Relaxed structures from a DFT study of a free-standing (100) film of 8 cation layers cut from antipolar orthorhombic (Pbca) ZrO2; indexed on a 10.1 × 5.3 × 5.1 Å cell, bare

They can include metastable forms, forms that only their symmetry keeps from distorting, and reference structures, such as a clean host or a free molecule. Many lattices were held, and may come from another functional. Learned potentials proposed many of the starting structures, and made any amorphous part.

A film (32 O and 16 Zr atoms), relaxed in r2SCAN+rVV10:
48
Lattice="5.0853 0 0 0 5.2627 0 0 0 33.3" pbc="T T F"
O 2.082 3.459 6.986
O 4.624 4.451 6.986
Zr 3.742 2.981 7.978
Zr 1.2 4.929 7.978
O 2.509 1.219 8.808
O 5.051 1.43 8.809
O 0.025 3.942 9.412
O 2.567 3.969 9.412
Zr 3.81 0.238 10.254
Zr 1.267 2.411 10.254
O 0.637 0.67 11.204
O 3.18 1.979 11.204
O 0.66 3.287 12.028
O 3.202 4.625 12.027
Zr 3.826 2.831 12.969
Zr 1.283 5.082 12.97
O 5.069 1.262 13.902
O 2.526 1.388 13.902
O 2.545 3.9 14.362
O 0.003 4.013 14.362
Zr 3.79 0.192 15.294
Zr 1.247 2.458 15.294
O 1.875 0.664 16.243
O 4.417 1.986 16.243
O 1.875 3.296 17.056
O 4.417 4.618 17.057
Zr 3.79 2.823 18.005
Zr 1.247 5.09 18.005
O 2.545 1.269 18.937
O 0.003 1.382 18.937
O 5.069 3.893 19.397
O 2.526 4.02 19.397
Zr 3.826 0.201 20.33
Zr 1.283 2.451 20.33
O 0.659 0.657 21.272
O 3.202 1.994 21.272
O 0.636 3.302 22.095
O 3.179 4.611 22.095
Zr 3.808 2.87 23.046
Zr 1.266 5.043 23.046
O 0.023 1.311 23.887
O 2.566 1.339 23.887
O 2.507 3.851 24.491
O 5.05 4.062 24.491
Zr 3.741 0.351 25.322
Zr 1.198 2.3 25.321
O 2.081 0.83 26.314
O 4.623 1.822 26.313

A film (32 O and 16 Zr atoms), relaxed in r2SCAN+rVV10:
48
Lattice="5.0853 0 0 0 5.2627 0 0 0 33.3" pbc="T T F"
O 2.101 3.462 6.977
O 4.643 4.454 6.977
Zr 3.761 2.983 7.968
Zr 1.219 4.932 7.969
O 2.527 1.221 8.798
O 5.07 1.432 8.798
O 0.043 3.944 9.402
O 2.586 3.971 9.402
Zr 3.827 0.24 10.243
Zr 1.285 2.413 10.243
O 0.655 0.672 11.193
O 3.197 1.981 11.193
O 0.676 3.289 12.017
O 3.219 4.627 12.017
Zr 3.841 2.833 12.959
Zr 1.298 5.084 12.958
O 5.083 1.263 13.889
O 2.54 1.39 13.889
O 2.559 3.901 14.35
O 0.017 4.014 14.35
Zr 3.803 0.193 15.281
Zr 1.261 2.459 15.28
O 1.887 0.664 16.229
O 4.43 1.987 16.228
O 1.886 3.295 17.042
O 4.429 4.618 17.043
Zr 3.801 2.823 17.99
Zr 1.258 5.089 17.99
O 2.557 1.267 18.921
O 0.015 1.382 18.922
O 5.079 3.894 19.381
O 2.537 4.018 19.381
Zr 3.835 0.2 20.314
Zr 1.293 2.45 20.313
O 0.669 0.655 21.258
O 3.211 1.992 21.259
O 0.637 3.295 22.073
O 3.18 4.613 22.073
Zr 3.809 2.87 23.032
Zr 1.267 5.037 23.031
O 2.483 1.338 23.87
O 5.025 1.306 23.87
O 0.032 3.947 24.484
O 2.575 3.959 24.484
Zr 3.854 0.339 25.311
Zr 1.311 2.302 25.312
O 0.383 0.864 26.323
O 2.925 1.777 26.323
